Relaxed structures: amorphous Nb83Ti17 oxide

A learned potential made each cell by melting and quenching, and DFT then relaxed it at 0 K.

A cell of the glass, with its volume free (Nb24O70Ti5), relaxed in r2SCAN+rVV10:
99
Lattice="11.2216 0 0 0 11.2216 0 0 0 11.2216" pbc="T T T"
O 1.615 1.062 0.009
Nb 8.442 8.609 0.092
O 4.726 6.529 0.2
O 1.798 9.107 0.224
Nb 5.514 0.67 0.257
O 6.605 2.229 0.679
O 7.294 4.936 0.671
O 2.939 4.32 0.751
O 10.035 8.844 0.927
Nb 2.447 2.486 1.006
O 1.548 6.333 1.042
O 6.98 7.933 1.055
O 9.364 3.14 1.257
Nb 6.207 6.143 1.413
Nb 0.376 10.083 1.358
O 4.396 10.834 1.391
O 6.917 10.973 1.382
O 10.689 0.416 1.666
O 0.829 2.72 1.983
Nb 3.164 5.843 2.044
O 4.917 5.02 2.28
O 1.973 10.637 2.46
O 3.285 1.838 2.594
O 4.022 7.474 2.616
Nb 10.332 2.24 2.721
Nb 3.587 0.025 3.046
O 0.075 9.209 3.036
O 8.423 1.535 3.135
Nb 7.361 0.076 3.185
O 8.53 9.81 3.191
O 6.483 6.833 3.326
O 9.38 7.198 3.47
O 2.425 5.289 3.587
O 5.502 0.676 3.676
O 10.278 3.767 3.785
Ti 9.879 8.931 4.08
O 4.749 9.587 4.142
Nb 4.858 7.739 4.315
O 10.7 1.244 4.384
Ti 7.999 6.761 4.489
O 3.271 0.26 5.057
O 3.345 7.163 5.148
O 7.044 10.817 5.199
O 8.492 5.237 5.291
O 2.233 3.336 5.447
O 0.485 5.648 5.389
Ti 10.219 4.524 5.464
O 8.36 8.255 5.492
O 9.795 10.384 5.516
Nb 2.588 5.34 5.589
O 6.046 6.897 5.731
Nb 5.284 11.061 5.663
O 11.008 8.184 5.768
O 4.31 4.876 6.065
Nb 10.426 1.019 6.223
O 4.827 1.724 6.281
Nb 2.79 1.813 6.26
O 10.459 2.939 6.305
O 1.096 0.885 6.526
O 6.635 3.704 6.701
O 4.769 9.474 6.763
O 8.48 1.468 6.96
Nb 6.027 5.432 6.99
Nb 9.097 9.196 7.012
Nb 0.273 6.999 7.052
O 2.045 6.147 7.201
O 10.283 5.47 7.365
Nb 6.803 1.967 7.516
O 6.024 0.168 7.573
O 7.429 9.319 7.756
O 7.617 6.014 7.93
O 9.957 10.742 7.871
O 9.819 7.784 8.047
O 2.779 2.335 8.073
O 1.054 8.316 8.371
O 5.001 5.679 8.521
Nb 5.632 9.594 8.48
O 11.026 1.532 8.856
O 2.281 11.064 8.944
Nb 9.183 5.832 8.967
O 6.818 2.378 9.248
O 3.753 8.758 9.211
Nb 1.522 1.627 9.382
O 6.069 7.998 9.433
Nb 1.921 9.368 9.608
Ti 9.848 0.045 9.667
O 8.793 4.196 9.698
O 2.674 6.334 9.741
Ti 4.501 7.004 9.69
O 11.111 5.821 9.823
O 5.555 10.805 9.967
O 8.449 10.048 10.135
O 1.494 3.393 10.269
O 8.755 7.061 10.354
O 0.01 10.396 10.384
O 8.969 1.429 10.525
Nb 1.461 5.352 10.64
Nb 8.129 2.98 11.112
O 4.06 1.825 11.2

A cell of the glass, with its volume free (Nb24O70Ti5), relaxed in r2SCAN+rVV10:
99
Lattice="10.8451 0 0 0 10.8451 0 0 0 10.8451" pbc="T T T"
O 5.439 2.699 0.131
O 10.185 0.246 0.276
O 8.396 3.605 0.487
O 3.561 6.94 0.559
Nb 3.667 2.015 1.029
O 1.104 4.442 1.103
O 1.952 8.881 1.214
O 6.547 10.383 1.285
Nb 9.918 4.474 1.394
Nb 7.122 8.575 1.436
O 3.14 0.094 1.538
O 3.815 3.994 1.633
O 6.43 5.086 1.657
Nb 4.561 5.853 1.69
O 9.084 8.876 1.684
O 10.218 6.316 1.833
Nb 10.261 0.856 2.028
O 5.417 7.84 2.073
O 2.126 2.229 2.152
O 10.403 2.729 2.152
O 4.826 1.663 2.651
O 2.828 5.817 2.817
O 7.827 7.07 2.824
O 0.741 10.708 2.803
Ti 5.813 0.06 2.88
O 8.714 0.483 2.895
Nb 2.171 3.968 2.943
O 8.687 4.592 2.861
Nb 9.689 7.708 3.028
Nb 2.399 9.618 3.025
O 4.366 9.875 3.417
O 0.838 8.013 3.49
O 5.202 6.091 3.604
O 6.797 9.352 3.641
Nb 7.178 5.292 3.744
O 6.113 3.715 3.759
O 0.886 4.918 3.956
O 3.288 7.908 3.984
Ti 5.32 8.004 4.021
Ti 1.885 6.713 4.208
O 6.627 0.967 4.309
O 3.381 3.364 4.338
O 9.319 9.121 4.412
Nb 5.052 2.431 4.635
O 9.689 6.483 4.749
O 2.161 10.266 4.806
Nb 8.232 10.558 4.758
O 6.636 7.035 5.18
O 7.888 4.513 5.328
O 9.627 0.93 5.402
O 4.302 0.876 5.519
O 5.031 8.78 5.869
O 10.736 3.568 6.009
Nb 10.478 5.452 6.049
O 1.484 6.204 6.018
Nb 3.554 10.09 6.128
O 5.972 2.927 6.244
O 7.611 10.127 6.483
O 2.553 8.388 6.58
Nb 10.377 1.87 6.822
O 1.39 1.355 6.956
Nb 6.149 7.333 7.026
Nb 7.399 3.875 7.071
O 9.07 5.119 7.434
O 6.446 5.539 7.353
O 8.702 2.559 7.499
O 10.744 6.652 7.696
O 7.945 7.673 7.803
O 3.29 10.712 7.827
Nb 1.71 7.517 7.92
O 3.82 2.508 8.117
O 4.478 6.846 8.064
O 10.076 0.404 8.176
O 0.619 8.977 8.313
Ti 7.131 10.025 8.266
O 5.799 8.791 8.421
O 6.238 0.715 8.534
Nb 2.287 1.548 8.646
O 0.717 2.922 8.706
O 6.516 3.438 8.909
Nb 9.104 6.596 8.905
O 2.001 5.682 8.986
Ti 5.259 2.034 9.166
O 2.79 8.243 9.425
Nb 10.265 10.007 9.493
O 8.344 9.938 9.569
O 1.486 0.073 9.776
O 7.791 5.638 9.847
Nb 4.711 7.47 9.849
Nb 1.214 4.334 9.928
O 9.828 7.966 9.897
O 3.872 0.904 10.172
O 10.291 5.023 10.205
O 2.488 2.861 10.399
O 5.236 5.615 10.469
Nb 6.759 4.289 10.73
O 6.667 7.815 10.697
O 4.624 9.287 10.657
Nb 2.876 9.837 10.713

A cell of the glass, with its volume free (Nb24O70Ti5), relaxed in r2SCAN+rVV10:
99
Lattice="11.3974 0 0 0 11.3974 0 0 0 11.3974" pbc="T T T"
O 11.166 0.084 0.008
O 0.091 2.995 0.095
O 7.397 1.178 0.161
Nb 0.199 9.672 0.21
O 10.068 8.689 0.255
Nb 8.075 8.77 0.347
Nb 8.361 2.77 0.39
Nb 3.772 1.526 0.651
O 6.833 3.71 0.707
O 9.73 4.404 1.03
O 4.143 3.471 1.13
O 6.517 9.537 1.058
O 1.695 8.818 1.191
O 4.851 0.23 1.297
Nb 5.435 5.012 1.271
Ti 6.745 11.359 1.415
O 8.689 10.656 1.484
O 9.407 1.989 1.816
O 8.316 7.492 1.849
O 1.17 4.505 1.919
Nb 11.051 3.37 2.234
O 3.815 5.593 2.203
O 2.81 2.029 2.444
O 11.288 10.171 2.362
Nb 10.007 0.138 2.464
O 0.169 1.52 2.645
Nb 2.877 3.997 2.689
O 6.624 5.319 2.674
O 6.952 0.76 2.971
Nb 1.753 9.178 3.028
Nb 7.483 6.906 3.405
O 2.229 10.959 3.438
O 5.841 7.708 3.48
O 3.423 8.603 3.61
O 10.218 4.098 3.738
O 1.224 3.282 4.105
O 0.706 8.125 4.128
O 9.287 0.071 4.154
Nb 1.644 1.205 4.19
O 3.812 3.91 4.316
O 5.802 10.397 4.6
O 8.177 8.174 4.693
Ti 6.944 0.705 4.825
Nb 4.947 8.855 4.788
O 7.84 2.517 4.972
O 7.856 5.699 4.991
O 0.281 0.541 5.193
O 5.491 1.538 5.301
Nb 11.382 4.225 5.391
O 2.901 1.599 5.472
O 0.685 5.848 5.486
Ti 0.047 7.846 5.884
O 10.789 9.551 5.948
Nb 4.272 2.971 5.951
Nb 7.715 3.989 6.013
O 5.85 4.096 6.128
Nb 9.915 11.243 6.095
O 5.954 7.88 6.231
O 7.913 11.174 6.237
O 3.764 9.041 6.339
O 9.929 7.037 6.381
Nb 8.07 7.352 6.444
O 9.73 4.248 6.465
O 9.955 1.646 6.665
O 0.593 3.257 6.923
O 3.136 3.892 7.114
O 0.998 7.758 7.476
O 7.624 5.838 7.608
O 4.925 2.136 7.754
O 7.951 3.053 7.76
O 8.067 8.636 7.751
Nb 4.798 8.507 7.857
O 9.682 10.807 7.988
Nb 9.921 2.874 8.095
Ti 1.742 3.927 8.323
O 5.834 9.888 8.359
Nb 7.898 10.497 8.474
O 5.493 6.89 8.628
O 7.189 0.826 8.858
O 11.1 4.3 8.949
O 2.122 5.63 8.963
O 10.946 1.604 9.064
Nb 6.068 2.322 9.087
O 3.268 8.237 9.05
Nb 1.584 7.421 9.167
O 1.987 2.682 9.538
O 6.329 4.198 9.458
Nb 6.896 5.997 9.451
O 8.87 5.661 10.025
O 0.855 9.068 9.989
O 9.051 3.041 10.089
O 8.187 10.075 10.218
Ti 0.686 1.642 10.509
O 4.885 1.908 10.503
O 0.222 6.429 10.544
O 7.43 7.605 10.497
Nb 10.452 5.014 10.626
O 5.653 6.018 11.212
O 2.284 0.773 11.313

A cell of the glass, with its volume free (Nb24O70Ti5), relaxed in r2SCAN+rVV10:
99
Lattice="10.9622 0 0 0 10.9622 0 0 0 10.9622" pbc="T T T"
O 9.902 2.886 0.052
O 5.957 3.581 0.11
O 0.705 8.076 0.103
Ti 9.75 7.413 0.547
O 8.812 9.388 0.508
Nb 6.846 5.149 0.694
O 10.324 5.618 0.738
O 7.898 7.015 0.841
O 7.273 1.121 0.934
Nb 2.425 7.829 1.131
O 2.356 9.839 1.19
O 6.137 9.406 1.291
Nb 1.743 0.579 1.531
Nb 9.984 3.97 1.528
Nb 8.969 0.512 1.614
O 4.834 1.687 1.796
O 8.11 4.343 1.814
O 10.928 0.332 1.906
O 1.61 6.562 2.129
O 0.737 3.363 2.244
O 5.685 5.398 2.25
O 10.141 7.752 2.309
O 3.893 8.033 2.325
O 9.026 2.097 2.762
O 2.528 1.461 2.985
O 8.468 10.384 2.961
O 10.004 5.107 3.484
Nb 0.172 6.658 3.451
Nb 4.646 1.536 3.599
O 4.172 10.525 3.632
O 3.786 3.5 3.732
Nb 1.88 3.505 3.776
O 6.391 0.67 3.992
Nb 4.425 8.738 3.989
O 6.146 3.062 4.068
Nb 5.649 5.024 4.106
O 1.104 8.364 4.104
O 1.591 5.243 4.218
Ti 7.844 2.233 4.273
O 6.307 8.845 4.302
O 4.573 6.599 4.421
O 7.258 5.608 4.637
Nb 7.58 10.168 4.8
O 10.143 7.033 5.11
O 1.164 2.52 5.206
O 8.643 3.513 5.201
O 9.37 9.541 5.229
O 3.602 1.271 5.483
Nb 9.266 5.301 5.505
O 3.408 8.433 5.538
Nb 0.182 9.081 5.542
O 8.137 1.036 5.651
O 1.039 10.741 5.872
O 4.688 4.746 6.073
Ti 3.75 6.626 6.159
Nb 2.081 1.311 6.429
O 10.818 4.67 6.378
O 7.1 10.026 6.604
O 5.866 2.1 6.922
O 2.282 5.849 6.88
O 8.497 5.771 7.148
O 0.5 8.19 7.116
O 2.632 3.082 7.386
O 4.744 7.283 7.518
Nb 7.094 0.759 7.561
Nb 4.879 3.61 7.634
Nb 1.069 4.732 7.917
O 5.276 10.705 7.92
O 8.305 2.582 8.102
O 9.005 0.304 8.171
O 2.696 0.512 8.193
O 0.517 1.771 8.241
O 6.423 4.333 8.193
Ti 8.299 4.5 8.462
O 10.153 3.985 8.715
O 4.082 5.111 8.831
O 0.675 6.239 8.88
O 2.709 8.545 8.944
Nb 0.82 8.19 9.044
O 0.169 9.936 9.033
Nb 4.013 10.213 9.049
Nb 9.89 2.04 9.099
Ti 2.456 2.286 9.293
O 4.287 2.558 9.341
Nb 4.348 6.829 9.343
O 7.403 9.437 9.321
O 6.687 1.196 9.413
O 1.672 3.87 9.558
O 9.69 7.916 9.591
Nb 9.228 9.866 9.587
O 5.01 8.735 9.912
O 8.062 5.018 10.133
O 4.381 0.278 10.536
O 9.6 0.578 10.55
O 5.867 6.573 10.509
O 3.079 6.716 10.792
O 1.877 1.492 10.897
Nb 5.736 1.701 10.937
Nb 6.777 8.492 10.956

A cell of the glass, with its volume free (Nb24O70Ti5), relaxed in r2SCAN+rVV10:
99
Lattice="11.1789 0 0 0 11.1789 0 0 0 11.1789" pbc="T T T"
O 3.274 1.785 0.011
O 5.852 1.564 0.136
O 3.993 10.472 0.12
O 0.381 7.22 0.376
Nb 2.945 8.971 0.351
O 11.138 1.137 0.456
O 10.21 3.641 0.573
O 4.866 4.359 0.591
O 7.489 8.425 0.71
Nb 1.03 3.828 1
O 2.35 5.095 1.016
O 4.775 8.087 1.064
O 1.633 9.959 1.242
Nb 4.451 0.858 1.329
O 8.838 6.059 1.323
Nb 4.127 6.16 1.325
O 7.678 3.603 1.732
O 2.584 7.533 1.748
Nb 0.83 0.407 1.922
Ti 5.949 3.868 2.012
Nb 6.337 8.921 2.136
O 5.696 10.642 2.067
O 1.466 2.505 2.171
O 5.968 5.921 2.156
Nb 0.702 6.959 2.188
Nb 9.265 4.504 2.331
O 0.054 5.111 2.266
O 10.443 10.618 2.255
O 2.985 0.642 2.554
O 5.131 2.247 2.556
O 10.65 8.106 2.763
O 3.779 5.551 3.149
O 9.873 2.841 3.306
O 7.898 9.144 3.284
O 5.543 8.009 3.62
Nb 9.64 9.681 3.706
O 0.82 0.778 3.832
O 5.939 4.179 3.961
O 9.048 5.372 3.974
Ti 2.34 1.759 4.141
O 1.424 6.567 4.072
Nb 5.656 6.204 4.233
O 7.464 1.772 4.338
O 9.342 0.127 4.536
O 2.288 3.593 4.46
Ti 9.314 1.98 4.737
Nb 2.604 5.413 4.838
O 4.139 1.484 4.911
Nb 5.861 2.41 4.903
O 10.439 8.86 5.173
O 7.053 6.353 5.426
O 4.291 6.188 5.48
O 8.624 3.548 5.906
Ti 9 5.526 5.861
O 2.112 1.204 5.992
O 5.894 0.496 6.244
O 10.566 1.902 6.159
O 6.059 3.213 6.491
O 10.632 5.172 6.454
O 2.207 5.365 6.674
O 8.965 7.385 6.797
O 6.421 8.859 6.829
Nb 3.879 0.635 6.86
O 3.732 10.127 6.861
O 0.396 10.445 7.042
Nb 10.469 8.871 7.12
O 8.822 10.182 7.098
Nb 0.561 1.107 7.315
Nb 7.076 10.602 7.323
Nb 7.12 7.231 7.513
O 0.535 7.563 7.548
Ti 0.82 4.798 7.648
O 7.926 5.3 7.559
Nb 7.957 3.385 7.724
O 7.681 1.47 7.859
O 1.328 3.045 7.906
O 5.569 6.106 8.166
O 2.397 0.837 8.422
O 4.72 1.43 8.634
O 9.474 3.415 8.858
O 10.832 1.125 8.983
O 3.77 3.88 9.122
O 10.377 8.933 9.107
O 6.601 10.73 9.136
O 6.53 3.416 9.19
O 0.87 5.648 9.235
O 7.489 7.835 9.167
Nb 2.711 2.386 9.484
Nb 6.411 1.452 9.57
Nb 0.316 7.475 9.599
Nb 5.171 5.116 9.658
O 9.704 6.606 9.947
O 2.045 8.472 9.991
Nb 10.012 2.185 10.346
O 1.153 3.105 10.409
O 8.361 1.517 10.497
O 4.059 6.364 10.511
O 6.863 5.64 10.552
Nb 8.162 6.894 10.904

A cell of the glass, with its volume free (Nb24O70Ti5), relaxed in r2SCAN+rVV10:
99
Lattice="11.0819 0 0 0 11.0819 0 0 0 11.0819" pbc="T T T"
Nb 8.653 10.247 0.018
O 3.576 5.267 0.107
O 9.454 0.955 0.173
Nb 4.032 7.622 0.209
O 8.469 5.6 0.429
O 1.089 10.839 0.356
Nb 9.777 6.954 0.559
O 2.699 3.053 0.829
Nb 1.565 4.533 0.784
O 9.911 8.826 0.888
O 10.933 3.652 1.123
Ti 7.105 4.387 1.194
O 5.426 3.248 1.353
O 0.205 6.408 1.391
O 3.299 0.233 1.63
O 8.373 3.174 1.564
O 2.534 7.758 1.583
Nb 4.768 1.407 1.894
O 5.147 7.303 1.866
O 8.201 10.237 1.875
Nb 1.507 0.279 2.236
O 6.071 0.517 2.535
O 1.908 5.133 2.598
O 0.855 1.93 2.653
O 6.997 5.388 2.715
O 8.86 7.452 2.697
O 10.896 10.504 2.669
Nb 9.499 9.35 2.949
Nb 1.749 6.98 3.076
O 9.748 5.002 3.288
Nb 10.699 3.336 3.362
O 4.611 4.8 3.445
Nb 5.175 6.546 3.517
O 3.851 2.1 3.556
O 0.282 8.14 3.675
O 2.205 10.698 3.872
Nb 8.383 6.117 4.025
O 3.424 7.206 3.99
O 9.356 2.462 4.248
O 6.476 3.099 4.573
O 8.997 9.85 4.646
Nb 4.596 3.305 4.686
O 0.736 3.7 4.714
O 6.636 6.927 4.656
O 1.14 6.27 5.125
O 9.48 7.01 5.342
O 3.375 4.596 5.589
O 8.415 4.771 5.646
Ti 0.257 7.857 5.621
Ti 1.756 10.668 5.62
O 0.094 0.277 5.697
O 7.7 0.758 5.65
Nb 7.94 2.581 5.689
O 1.706 8.88 5.945
Nb 1.698 4.72 6.279
Nb 9.346 10.953 6.297
O 4.441 2.519 6.389
O 10.368 9.207 6.695
O 2.777 0.467 6.819
O 9.578 1.89 6.941
Nb 9.402 5.718 7.047
O 10.806 4.413 7.076
O 1.761 2.951 7.2
O 7.1 3.088 7.287
O 10.934 7 7.464
O 2.099 5.84 7.733
O 8.421 7.462 7.781
O 8.612 10.257 7.833
Nb 3.579 1.812 7.912
Ti 11.078 2.532 7.889
O 6.249 5.961 8.159
O 5.166 0.76 8.29
O 0.57 0.848 8.538
O 8.615 4.997 8.522
Nb 9.858 8.649 8.481
O 5.728 9.165 8.589
O 4.999 3.404 8.824
Nb 6.761 4.242 8.797
O 0.929 8.84 8.806
Nb 6.716 7.709 8.968
Ti 1.281 6.789 9.074
O 3.07 10.883 9.397
O 2.929 2.612 9.509
O 10.622 3.09 9.536
Nb 1.236 10.565 9.614
O 10.155 10.078 9.789
Nb 5.117 10.833 9.846
O 10.463 7.147 9.86
O 2.776 7.461 9.901
O 7.904 3.021 10.007
O 8.203 8.458 10.064
O 1.164 5.306 10.207
O 5.723 7.179 10.444
O 6.976 10.743 10.465
O 6.086 4.657 10.614
Nb 4.296 3.585 10.705
O 4.905 1.328 10.908
Nb 9.417 2.77 11.011
O 4.418 9.399 11.064
